Relaxed structures from a DFT study of the reaction Br* + H* → HBr(g) (recombinative desorption) at neighbouring atoms of two dimers in one row (Ge-Br and Ge-H) on otherwise clean Si(001)-2×1

They can include metastable forms and reference structures, such as a clean host or a free molecule. Learned potentials proposed many of the starting structures, and made any amorphous part.

A slab (BrGe2H33Si110), relaxed in r2SCAN+rVV10 with the first 64 atoms held:
146
Lattice="15.3748 0 0 0 15.3748 0 0 0 22.5" pbc="T T F"
H 1.922 0.789 6
H 5.766 0.789 6
H 9.609 0.789 6
H 13.453 0.789 6
H 1.922 3.055 6
H 5.766 3.055 6
H 9.609 3.055 6
H 13.453 3.055 6
H 1.922 4.633 6
H 5.766 4.633 6
H 9.609 4.633 6
H 13.453 4.633 6
H 1.922 6.899 6
H 5.766 6.899 6
H 9.609 6.899 6
H 13.453 6.899 6
H 1.922 8.476 6
H 5.766 8.476 6
H 9.609 8.476 6
H 13.453 8.476 6
H 1.922 10.742 6
H 5.766 10.742 6
H 9.609 10.742 6
H 13.453 10.742 6
H 1.922 12.32 6
H 5.766 12.32 6
H 9.609 12.32 6
H 13.453 12.32 6
H 1.922 14.586 6
H 5.766 14.586 6
H 9.609 14.586 6
H 13.453 14.586 6
Si 1.922 1.922 6.968
Si 5.766 1.922 6.968
Si 9.609 1.922 6.968
Si 13.453 1.922 6.968
Si 1.922 5.766 6.968
Si 5.766 5.766 6.968
Si 9.609 5.766 6.968
Si 13.453 5.766 6.968
Si 1.922 9.609 6.968
Si 5.766 9.609 6.968
Si 9.609 9.609 6.968
Si 13.453 9.609 6.968
Si 1.922 13.453 6.968
Si 5.766 13.453 6.968
Si 9.609 13.453 6.968
Si 13.453 13.453 6.968
Si 0 1.922 8.327
Si 3.844 1.922 8.327
Si 7.687 1.922 8.327
Si 11.531 1.922 8.327
Si 0 5.766 8.327
Si 3.844 5.766 8.327
Si 7.687 5.766 8.327
Si 11.531 5.766 8.327
Si 0 9.609 8.327
Si 3.844 9.609 8.327
Si 7.687 9.609 8.327
Si 11.531 9.609 8.327
Si 0 13.453 8.327
Si 3.844 13.453 8.327
Si 7.687 13.453 8.327
Si 11.531 13.453 8.327
Si 3.898 0.003 9.673
Si 15.358 0.002 9.68
Si 3.86 3.843 9.686
Si 7.628 3.845 9.689
Si 11.544 3.841 9.688
Si 15.31 3.843 9.682
Si 3.906 7.685 9.678
Si 7.678 7.693 9.698
Si 11.59 7.691 9.689
Si 15.363 7.685 9.684
Si 3.86 11.532 9.681
Si 7.63 11.529 9.684
Si 11.555 11.531 9.681
Si 15.316 11.53 9.678
Si 7.667 15.373 9.684
Si 11.589 15.373 9.684
Si 1.949 0.003 10.937
Si 9.633 -0.001 10.948
Si 1.889 3.846 10.94
Si 1.956 7.683 10.941
Si 1.893 11.528 10.938
Si 9.592 11.513 10.94
Si 9.582 3.851 10.956
Si 9.647 7.694 10.975
Si 5.78 0.016 11.125
Si 13.483 0.009 11.132
Si 13.423 3.844 11.14
Si 5.736 3.851 11.144
Si 5.785 7.676 11.136
Si 13.486 7.675 11.135
Si 5.737 11.527 11.134
Si 13.432 11.527 11.134
Si 1.918 1.923 12.264
Si 9.603 1.917 12.279
Si 1.922 5.764 12.275
Si 9.594 5.764 12.292
Si 1.923 9.607 12.266
Si 9.604 9.632 12.31
Si 9.611 13.433 12.253
Si 1.918 13.453 12.258
Si 5.756 1.926 12.548
Si 5.736 9.6 12.533
Si 13.47 9.6 12.531
Si 5.724 13.468 12.514
Si 13.472 13.459 12.525
Si 13.449 1.923 12.551
Si 5.77 5.765 12.564
Si 13.443 5.759 12.552
Si 7.753 13.464 13.735
Si 3.729 1.819 13.801
Si 11.42 1.825 13.806
Si 0.103 2.03 13.802
Si 7.774 2.057 13.816
Si 0.099 5.654 13.801
Si 7.805 5.678 13.793
Si 3.739 5.877 13.811
Si 11.422 5.878 13.815
Si 11.476 9.443 13.821
Si 3.729 9.494 13.811
Si 7.758 9.583 13.759
Si 0.11 9.71 13.796
Si 0.11 13.347 13.796
Si 3.722 13.566 13.801
Si 11.448 13.568 13.768
Si 0.993 0.003 14.533
Si 8.694 0.06 14.533
Si 2.848 3.85 14.54
Si 10.518 3.856 14.527
Si 0.989 7.68 14.536
Si 2.849 11.528 14.532
Si 10.756 11.501 14.545
Ge 8.474 7.654 14.986
Ge 8.371 11.53 14.995
Si 8.301 3.867 15.243
Si 3.214 0.006 15.265
Si 0.624 3.843 15.262
Si 3.208 7.684 15.273
Si 10.951 7.665 15.324
Si 0.623 11.529 15.254
Si 10.917 15.368 15.252
H 8.018 11.572 16.481
Br 7.357 7.728 17.06

A slab (BrGe2H33Si110), relaxed in r2SCAN+rVV10 with the first 64 atoms held:
146
Lattice="15.3748 0 0 0 15.3748 0 0 0 25" pbc="T T F"
H 1.922 0.789 6
H 5.766 0.789 6
H 9.609 0.789 6
H 13.453 0.789 6
H 1.922 3.055 6
H 5.766 3.055 6
H 9.609 3.055 6
H 13.453 3.055 6
H 1.922 4.633 6
H 5.766 4.633 6
H 9.609 4.633 6
H 13.453 4.633 6
H 1.922 6.899 6
H 5.766 6.899 6
H 9.609 6.899 6
H 13.453 6.899 6
H 1.922 8.476 6
H 5.766 8.476 6
H 9.609 8.476 6
H 13.453 8.476 6
H 1.922 10.742 6
H 5.766 10.742 6
H 9.609 10.742 6
H 13.453 10.742 6
H 1.922 12.32 6
H 5.766 12.32 6
H 9.609 12.32 6
H 13.453 12.32 6
H 1.922 14.586 6
H 5.766 14.586 6
H 9.609 14.586 6
H 13.453 14.586 6
Si 1.922 1.922 6.968
Si 5.766 1.922 6.968
Si 9.609 1.922 6.968
Si 13.453 1.922 6.968
Si 1.922 5.766 6.968
Si 5.766 5.766 6.968
Si 9.609 5.766 6.968
Si 13.453 5.766 6.968
Si 1.922 9.609 6.968
Si 5.766 9.609 6.968
Si 9.609 9.609 6.968
Si 13.453 9.609 6.968
Si 1.922 13.453 6.968
Si 5.766 13.453 6.968
Si 9.609 13.453 6.968
Si 13.453 13.453 6.968
Si 0 1.922 8.327
Si 3.844 1.922 8.327
Si 7.687 1.922 8.327
Si 11.531 1.922 8.327
Si 0 5.766 8.327
Si 3.844 5.766 8.327
Si 7.687 5.766 8.327
Si 11.531 5.766 8.327
Si 0 9.609 8.327
Si 3.844 9.609 8.327
Si 7.687 9.609 8.327
Si 11.531 9.609 8.327
Si 0 13.453 8.327
Si 3.844 13.453 8.327
Si 7.687 13.453 8.327
Si 11.531 13.453 8.327
Si 3.899 0.003 9.674
Si 11.59 -0.001 9.683
Si 15.358 0.002 9.68
Si 3.86 3.843 9.686
Si 7.627 3.845 9.688
Si 11.544 3.841 9.688
Si 15.31 3.843 9.682
Si 3.906 7.685 9.678
Si 7.678 7.693 9.697
Si 11.59 7.69 9.69
Si 15.363 7.685 9.684
Si 3.86 11.532 9.681
Si 7.63 11.529 9.684
Si 11.555 11.531 9.681
Si 15.315 11.531 9.678
Si 7.667 15.372 9.684
Si 1.949 0.003 10.937
Si 9.634 -0.001 10.948
Si 1.889 3.846 10.941
Si 1.956 7.683 10.941
Si 1.893 11.528 10.939
Si 9.592 11.513 10.94
Si 9.581 3.851 10.954
Si 9.647 7.692 10.976
Si 5.78 0.016 11.125
Si 13.483 0.01 11.132
Si 13.424 3.844 11.139
Si 5.735 3.851 11.144
Si 5.786 7.676 11.136
Si 13.486 7.675 11.135
Si 5.737 11.527 11.134
Si 13.432 11.527 11.134
Si 1.918 1.923 12.266
Si 9.604 1.917 12.279
Si 1.923 5.765 12.275
Si 9.594 5.762 12.292
Si 1.923 9.607 12.266
Si 9.603 9.631 12.309
Si 9.61 13.432 12.254
Si 1.917 13.454 12.258
Si 5.757 1.926 12.549
Si 5.736 9.6 12.533
Si 13.469 9.6 12.531
Si 5.724 13.468 12.515
Si 13.473 13.46 12.525
Si 13.451 1.924 12.55
Si 5.771 5.765 12.564
Si 13.444 5.759 12.553
Si 7.753 13.465 13.736
Si 3.73 1.82 13.802
Si 11.421 1.828 13.804
Si 0.104 2.032 13.803
Si 7.775 2.058 13.816
Si 0.099 5.655 13.802
Si 7.805 5.677 13.794
Si 3.74 5.877 13.812
Si 11.423 5.879 13.815
Si 11.475 9.445 13.82
Si 3.729 9.494 13.81
Si 7.759 9.584 13.759
Si 0.109 9.71 13.796
Si 0.11 13.348 13.797
Si 3.721 13.567 13.801
Si 11.449 13.569 13.769
Si 0.991 0.004 14.535
Si 8.694 0.061 14.534
Si 2.85 3.851 14.542
Si 10.519 3.859 14.53
Si 0.989 7.68 14.535
Si 2.848 11.529 14.531
Si 10.756 11.503 14.546
Ge 8.475 7.654 14.986
Ge 8.371 11.531 14.995
Si 8.3 3.867 15.247
Si 10.916 15.371 15.249
Si 3.213 0.006 15.265
Si 0.625 3.844 15.263
Si 3.209 7.685 15.274
Si 10.951 7.667 15.324
Si 0.623 11.529 15.254
H 8.016 11.57 16.482
Br 7.358 7.728 17.06

A slab (Ge2H32Si110), relaxed in r2SCAN+rVV10 with the first 64 atoms held:
144
Lattice="15.3748 0 0 0 15.3748 0 0 0 25" pbc="T T F"
H 1.922 0.789 6
H 5.766 0.789 6
H 9.609 0.789 6
H 13.453 0.789 6
H 1.922 3.055 6
H 5.766 3.055 6
H 9.609 3.055 6
H 13.453 3.055 6
H 1.922 4.633 6
H 5.766 4.633 6
H 9.609 4.633 6
H 13.453 4.633 6
H 1.922 6.899 6
H 5.766 6.899 6
H 9.609 6.899 6
H 13.453 6.899 6
H 1.922 8.476 6
H 5.766 8.476 6
H 9.609 8.476 6
H 13.453 8.476 6
H 1.922 10.742 6
H 5.766 10.742 6
H 9.609 10.742 6
H 13.453 10.742 6
H 1.922 12.32 6
H 5.766 12.32 6
H 9.609 12.32 6
H 13.453 12.32 6
H 1.922 14.586 6
H 5.766 14.586 6
H 9.609 14.586 6
H 13.453 14.586 6
Si 1.922 1.922 6.968
Si 5.766 1.922 6.968
Si 9.609 1.922 6.968
Si 13.453 1.922 6.968
Si 1.922 5.766 6.968
Si 5.766 5.766 6.968
Si 9.609 5.766 6.968
Si 13.453 5.766 6.968
Si 1.922 9.609 6.968
Si 5.766 9.609 6.968
Si 9.609 9.609 6.968
Si 13.453 9.609 6.968
Si 1.922 13.453 6.968
Si 5.766 13.453 6.968
Si 9.609 13.453 6.968
Si 13.453 13.453 6.968
Si 0 1.922 8.327
Si 3.844 1.922 8.327
Si 7.687 1.922 8.327
Si 11.531 1.922 8.327
Si 0 5.766 8.327
Si 3.844 5.766 8.327
Si 7.687 5.766 8.327
Si 11.531 5.766 8.327
Si 0 9.609 8.327
Si 3.844 9.609 8.327
Si 7.687 9.609 8.327
Si 11.531 9.609 8.327
Si 0 13.453 8.327
Si 3.844 13.453 8.327
Si 7.687 13.453 8.327
Si 11.531 13.453 8.327
Si 3.901 -0.001 9.677
Si 11.573 0 9.693
Si 15.351 0 9.689
Si 3.873 3.845 9.687
Si 7.648 3.846 9.697
Si 11.551 3.844 9.685
Si 15.322 3.844 9.677
Si 3.901 7.688 9.676
Si 7.655 7.689 9.679
Si 11.575 7.688 9.684
Si 15.357 7.688 9.685
Si 3.873 11.53 9.686
Si 7.634 11.529 9.686
Si 11.554 11.531 9.677
Si 15.327 11.531 9.672
Si 7.669 15.373 9.689
Si 1.948 0 10.94
Si 1.9 3.844 10.936
Si 1.951 7.688 10.942
Si 9.615 7.691 10.943
Si 1.9 11.531 10.936
Si 9.599 11.528 10.943
Si 9.607 3.846 10.976
Si 9.623 15.372 10.975
Si 13.466 0.002 11.144
Si 13.437 3.842 11.128
Si 5.752 3.851 11.149
Si 5.776 7.695 11.135
Si 13.469 7.687 11.129
Si 5.747 11.524 11.15
Si 13.44 11.533 11.113
Si 5.781 15.367 11.133
Si 1.919 1.923 12.264
Si 9.601 1.921 12.304
Si 1.922 5.764 12.265
Si 9.566 5.783 12.285
Si 1.924 9.613 12.266
Si 9.534 9.609 12.27
Si 9.568 13.436 12.284
Si 1.922 13.451 12.264
Si 5.742 1.915 12.535
Si 13.467 1.929 12.549
Si 5.765 5.781 12.549
Si 13.472 5.766 12.532
Si 13.477 9.617 12.517
Si 13.473 13.438 12.533
Si 5.765 13.451 12.55
Si 5.784 9.603 12.562
Si 3.728 1.813 13.801
Si 7.758 1.918 13.784
Si 11.439 1.923 13.795
Si 0.112 2.034 13.803
Si 0.11 5.652 13.802
Si 11.444 5.767 13.775
Si 3.737 5.878 13.799
Si 7.778 5.873 13.811
Si 3.744 9.504 13.796
Si 7.797 9.606 13.838
Si 11.444 9.614 13.756
Si 0.109 9.723 13.801
Si 0.112 13.338 13.802
Si 7.78 13.351 13.81
Si 11.444 13.447 13.776
Si 3.737 13.558 13.798
Si 2.856 3.848 14.535
Si 0.983 7.688 14.531
Si 2.854 11.528 14.535
Si 0.986 15.373 14.532
Si 10.411 7.696 14.563
Si 10.4 11.526 14.565
Si 8.401 3.881 14.851
Si 10.716 3.856 14.888
Si 8.418 15.336 14.852
Si 10.734 15.363 14.895
Si 0.631 3.844 15.269
Si 3.203 7.692 15.251
Si 0.628 11.53 15.27
Si 3.207 15.371 15.256
Ge 8.152 7.722 15.38
Ge 8.14 11.496 15.376

A slab (Ge2H32Si110), relaxed in r2SCAN+rVV10 with the first 64 atoms held:
144
Lattice="15.3748 0 0 0 15.3748 0 0 0 25" pbc="T T F"
H 1.922 0.789 6
H 5.766 0.789 6
H 9.609 0.789 6
H 13.453 0.789 6
H 1.922 3.055 6
H 5.766 3.055 6
H 9.609 3.055 6
H 13.453 3.055 6
H 1.922 4.633 6
H 5.766 4.633 6
H 9.609 4.633 6
H 13.453 4.633 6
H 1.922 6.899 6
H 5.766 6.899 6
H 9.609 6.899 6
H 13.453 6.899 6
H 1.922 8.476 6
H 5.766 8.476 6
H 9.609 8.476 6
H 13.453 8.476 6
H 1.922 10.742 6
H 5.766 10.742 6
H 9.609 10.742 6
H 13.453 10.742 6
H 1.922 12.32 6
H 5.766 12.32 6
H 9.609 12.32 6
H 13.453 12.32 6
H 1.922 14.586 6
H 5.766 14.586 6
H 9.609 14.586 6
H 13.453 14.586 6
Si 1.922 1.922 6.968
Si 5.766 1.922 6.968
Si 9.609 1.922 6.968
Si 13.453 1.922 6.968
Si 1.922 5.766 6.968
Si 5.766 5.766 6.968
Si 9.609 5.766 6.968
Si 13.453 5.766 6.968
Si 1.922 9.609 6.968
Si 5.766 9.609 6.968
Si 9.609 9.609 6.968
Si 13.453 9.609 6.968
Si 1.922 13.453 6.968
Si 5.766 13.453 6.968
Si 9.609 13.453 6.968
Si 13.453 13.453 6.968
Si 0 1.922 8.327
Si 3.844 1.922 8.327
Si 7.687 1.922 8.327
Si 11.531 1.922 8.327
Si 0 5.766 8.327
Si 3.844 5.766 8.327
Si 7.687 5.766 8.327
Si 11.531 5.766 8.327
Si 0 9.609 8.327
Si 3.844 9.609 8.327
Si 7.687 9.609 8.327
Si 11.531 9.609 8.327
Si 0 13.453 8.327
Si 3.844 13.453 8.327
Si 7.687 13.453 8.327
Si 11.531 13.453 8.327
Si 3.906 0.001 9.679
Si 15.357 0 9.687
Si 3.867 3.844 9.686
Si 7.63 3.845 9.687
Si 11.548 3.841 9.683
Si 15.317 3.842 9.678
Si 3.906 7.687 9.681
Si 7.657 7.688 9.682
Si 11.578 7.688 9.684
Si 15.36 7.687 9.684
Si 3.869 11.531 9.686
Si 7.63 11.53 9.686
Si 11.551 11.534 9.681
Si 15.319 11.533 9.677
Si 7.675 15.373 9.691
Si 11.592 15.373 9.685
Si 1.954 0.001 10.941
Si 1.895 3.843 10.937
Si 1.953 7.688 10.942
Si 9.619 7.691 10.946
Si 1.897 11.532 10.936
Si 9.591 11.528 10.945
Si 9.588 3.84 10.95
Si 9.645 15.362 10.957
Si 5.789 0.002 11.138
Si 13.478 0.002 11.144
Si 13.428 3.835 11.129
Si 5.742 3.851 11.15
Si 5.783 7.688 11.147
Si 13.472 7.688 11.127
Si 13.432 11.541 11.126
Si 5.743 11.526 11.15
Si 1.918 1.924 12.267
Si 9.606 1.915 12.28
Si 1.921 5.763 12.266
Si 9.54 5.769 12.271
Si 1.923 9.613 12.265
Si 9.536 9.611 12.275
Si 9.601 13.437 12.292
Si 1.92 13.452 12.265
Si 5.759 1.921 12.548
Si 13.471 5.763 12.523
Si 13.474 9.615 12.519
Si 5.761 13.459 12.546
Si 13.454 13.451 12.55
Si 13.45 1.925 12.553
Si 5.779 5.77 12.564
Si 5.783 9.605 12.563
Si 3.732 1.818 13.804
Si 11.425 1.811 13.816
Si 0.103 2.032 13.803
Si 7.78 2.022 13.808
Si 0.107 5.652 13.802
Si 7.798 5.761 13.836
Si 11.439 5.777 13.764
Si 3.739 5.873 13.799
Si 3.742 9.504 13.797
Si 7.795 9.622 13.84
Si 11.445 9.624 13.763
Si 0.108 9.723 13.8
Si 0.106 13.343 13.801
Si 7.773 13.357 13.815
Si 3.734 13.561 13.802
Si 11.436 13.556 13.821
Si 0.983 0.001 14.535
Si 8.673 -0.001 14.524
Si 2.848 3.849 14.537
Si 10.458 3.806 14.534
Si 0.98 7.688 14.53
Si 10.369 7.703 14.543
Si 2.852 11.53 14.535
Si 10.461 11.579 14.558
Si 8.254 3.87 15.218
Si 3.201 7.69 15.248
Si 3.204 0.001 15.258
Si 0.622 3.842 15.269
Ge 8.128 7.691 15.336
Si 0.625 11.533 15.266
Si 10.898 15.372 15.263
Ge 8.194 11.508 15.381

A slab (Ge2H32Si110), relaxed in r2SCAN+rVV10 with the first 64 atoms held:
144
Lattice="15.3748 0 0 0 15.3748 0 0 0 25" pbc="T T F"
H 1.922 0.789 6
H 5.766 0.789 6
H 9.609 0.789 6
H 13.453 0.789 6
H 1.922 3.055 6
H 5.766 3.055 6
H 9.609 3.055 6
H 13.453 3.055 6
H 1.922 4.633 6
H 5.766 4.633 6
H 9.609 4.633 6
H 13.453 4.633 6
H 1.922 6.899 6
H 5.766 6.899 6
H 9.609 6.899 6
H 13.453 6.899 6
H 1.922 8.476 6
H 5.766 8.476 6
H 9.609 8.476 6
H 13.453 8.476 6
H 1.922 10.742 6
H 5.766 10.742 6
H 9.609 10.742 6
H 13.453 10.742 6
H 1.922 12.32 6
H 5.766 12.32 6
H 9.609 12.32 6
H 13.453 12.32 6
H 1.922 14.586 6
H 5.766 14.586 6
H 9.609 14.586 6
H 13.453 14.586 6
Si 1.922 1.922 6.968
Si 5.766 1.922 6.968
Si 9.609 1.922 6.968
Si 13.453 1.922 6.968
Si 1.922 5.766 6.968
Si 5.766 5.766 6.968
Si 9.609 5.766 6.968
Si 13.453 5.766 6.968
Si 1.922 9.609 6.968
Si 5.766 9.609 6.968
Si 9.609 9.609 6.968
Si 13.453 9.609 6.968
Si 1.922 13.453 6.968
Si 5.766 13.453 6.968
Si 9.609 13.453 6.968
Si 13.453 13.453 6.968
Si 0 1.922 8.327
Si 3.844 1.922 8.327
Si 7.687 1.922 8.327
Si 11.531 1.922 8.327
Si 0 5.766 8.327
Si 3.844 5.766 8.327
Si 7.687 5.766 8.327
Si 11.531 5.766 8.327
Si 0 9.609 8.327
Si 3.844 9.609 8.327
Si 7.687 9.609 8.327
Si 11.531 9.609 8.327
Si 0 13.453 8.327
Si 3.844 13.453 8.327
Si 7.687 13.453 8.327
Si 11.531 13.453 8.327
Si 3.857 0.001 9.683
Si 7.622 -0.001 9.682
Si 11.547 0 9.685
Si 15.309 0 9.681
Si 3.907 3.843 9.679
Si 7.674 3.845 9.688
Si 11.594 3.845 9.684
Si 15.36 3.843 9.684
Si 3.86 7.687 9.684
Si 7.623 7.688 9.682
Si 11.548 7.687 9.684
Si 15.312 7.687 9.679
Si 3.91 11.532 9.681
Si 7.674 11.53 9.689
Si 11.592 11.53 9.686
Si 15.36 11.532 9.684
Si 1.888 0.002 10.94
Si 1.954 3.845 10.939
Si 1.89 7.688 10.939
Si 9.579 7.687 10.94
Si 1.955 11.534 10.939
Si 9.577 15.372 10.941
Si 9.642 3.853 10.95
Si 9.641 11.522 10.956
Si 5.733 0.002 11.138
Si 13.425 0 11.14
Si 5.791 3.843 11.137
Si 13.483 3.841 11.138
Si 5.735 7.685 11.14
Si 13.428 7.686 11.136
Si 5.795 11.532 11.142
Si 13.483 11.533 11.14
Si 1.92 1.924 12.266
Si 9.607 1.922 12.266
Si 1.922 5.767 12.266
Si 9.604 5.778 12.281
Si 1.923 9.611 12.264
Si 9.607 9.594 12.285
Si 1.921 13.455 12.268
Si 9.61 13.452 12.276
Si 5.762 1.923 12.547
Si 13.453 1.921 12.549
Si 5.763 5.761 12.545
Si 13.459 5.764 12.541
Si 5.763 9.608 12.546
Si 13.459 9.607 12.541
Si 5.761 13.458 12.548
Si 13.453 13.455 12.549
Si 0.106 1.813 13.803
Si 7.79 1.819 13.798
Si 3.735 2.029 13.801
Si 11.424 2.027 13.799
Si 3.738 5.656 13.802
Si 11.438 5.67 13.8
Si 0.107 5.871 13.8
Si 7.781 5.866 13.808
Si 0.108 9.501 13.798
Si 7.781 9.47 13.801
Si 3.737 9.715 13.799
Si 11.444 9.711 13.806
Si 3.737 13.345 13.804
Si 11.432 13.341 13.81
Si 0.105 13.56 13.803
Si 7.787 13.597 13.795
Si 2.851 -0.001 14.535
Si 0.989 3.842 14.537
Si 8.675 3.846 14.517
Si 2.852 7.685 14.534
Si 0.992 11.53 14.534
Si 10.539 15.372 14.533
Si 10.568 7.69 14.559
Ge 8.652 11.531 14.602
Si 10.898 3.849 15.249
Si 0.628 -0.001 15.263
Si 8.315 0.015 15.259
Si 3.214 3.843 15.262
Si 0.627 7.686 15.259
Si 3.216 11.529 15.261
Si 10.961 11.525 15.288
Ge 8.273 7.673 15.406

A slab (BrGe2H35Si110), relaxed in r2SCAN+rVV10 with the first 64 atoms held:
148
Lattice="15.3748 0 0 0 15.3748 0 0 0 25" pbc="T T F"
H 1.922 0.789 6
H 5.766 0.789 6
H 9.609 0.789 6
H 13.453 0.789 6
H 1.922 3.055 6
H 5.766 3.055 6
H 9.609 3.055 6
H 13.453 3.055 6
H 1.922 4.633 6
H 5.766 4.633 6
H 9.609 4.633 6
H 13.453 4.633 6
H 1.922 6.899 6
H 5.766 6.899 6
H 9.609 6.899 6
H 13.453 6.899 6
H 1.922 8.476 6
H 5.766 8.476 6
H 9.609 8.476 6
H 13.453 8.476 6
H 1.922 10.742 6
H 5.766 10.742 6
H 9.609 10.742 6
H 13.453 10.742 6
H 1.922 12.32 6
H 5.766 12.32 6
H 9.609 12.32 6
H 13.453 12.32 6
H 1.922 14.586 6
H 5.766 14.586 6
H 9.609 14.586 6
H 13.453 14.586 6
Si 1.922 1.922 6.968
Si 5.766 1.922 6.968
Si 9.609 1.922 6.968
Si 13.453 1.922 6.968
Si 1.922 5.766 6.968
Si 5.766 5.766 6.968
Si 9.609 5.766 6.968
Si 13.453 5.766 6.968
Si 1.922 9.609 6.968
Si 5.766 9.609 6.968
Si 9.609 9.609 6.968
Si 13.453 9.609 6.968
Si 1.922 13.453 6.968
Si 5.766 13.453 6.968
Si 9.609 13.453 6.968
Si 13.453 13.453 6.968
Si 0 1.922 8.327
Si 3.844 1.922 8.327
Si 7.687 1.922 8.327
Si 11.531 1.922 8.327
Si 0 5.766 8.327
Si 3.844 5.766 8.327
Si 7.687 5.766 8.327
Si 11.531 5.766 8.327
Si 0 9.609 8.327
Si 3.844 9.609 8.327
Si 7.687 9.609 8.327
Si 11.531 9.609 8.327
Si 0 13.453 8.327
Si 3.844 13.453 8.327
Si 7.687 13.453 8.327
Si 11.531 13.453 8.327
Si 3.902 0.002 9.678
Si 7.674 0.002 9.688
Si 11.589 0 9.687
Si 15.354 0 9.687
Si 3.862 3.842 9.684
Si 7.63 3.845 9.688
Si 11.546 3.842 9.686
Si 15.316 3.841 9.678
Si 3.902 7.685 9.679
Si 7.664 7.688 9.683
Si 11.582 7.689 9.686
Si 15.356 7.687 9.685
Si 3.861 11.532 9.683
Si 7.637 11.529 9.686
Si 11.556 11.531 9.681
Si 15.316 11.533 9.678
Si 1.95 0.001 10.94
Si 1.893 3.843 10.941
Si 1.951 7.686 10.942
Si 9.623 7.699 10.948
Si 1.893 11.532 10.94
Si 9.597 11.522 10.945
Si 9.586 3.848 10.957
Si 9.637 15.37 10.959
Si 5.788 0.009 11.131
Si 5.737 3.843 11.142
Si 13.43 3.833 11.13
Si 5.785 7.681 11.136
Si 13.474 7.688 11.137
Si 5.741 11.533 11.133
Si 13.435 11.538 11.134
Si 13.476 15.372 11.147
Si 1.921 1.921 12.267
Si 9.607 1.923 12.29
Si 1.925 5.764 12.269
Si 9.581 5.778 12.268
Si 1.922 9.609 12.267
Si 9.613 9.611 12.276
Si 9.64 13.44 12.266
Si 1.919 13.454 12.267
Si 13.469 5.753 12.528
Si 5.747 9.609 12.532
Si 13.461 9.615 12.536
Si 5.749 13.463 12.53
Si 5.763 1.922 12.554
Si 13.452 1.922 12.555
Si 5.763 5.76 12.552
Si 13.445 13.453 12.557
Si 7.782 9.638 13.746
Si 7.789 13.444 13.748
Si 3.734 1.817 13.805
Si 11.431 1.81 13.827
Si 0.107 2.026 13.805
Si 7.783 2.039 13.826
Si 0.108 5.652 13.802
Si 7.796 5.656 13.787
Si 11.435 5.79 13.758
Si 3.738 5.872 13.808
Si 3.735 9.499 13.804
Si 11.431 9.612 13.775
Si 0.106 9.718 13.797
Si 0.103 13.345 13.8
Si 11.41 13.504 13.803
Si 3.733 13.565 13.802
Si 8.72 0.044 14.543
Si 2.851 3.845 14.543
Si 10.486 3.809 14.548
Si 0.989 7.687 14.528
Si 2.854 11.532 14.534
Si 0.99 15.371 14.539
Ge 8.384 7.664 14.95
Si 10.836 7.692 15.005
Ge 8.433 11.538 15.046
Si 10.875 11.545 15.001
Si 10.934 15.348 15.243
Si 3.214 0.002 15.265
Si 0.625 3.841 15.264
Si 8.271 3.859 15.264
Si 3.21 7.686 15.263
Si 0.63 11.531 15.258
H 11.349 7.668 16.403
H 11.402 11.527 16.395
H 7.84 11.558 16.458
Br 7.525 7.73 17.129
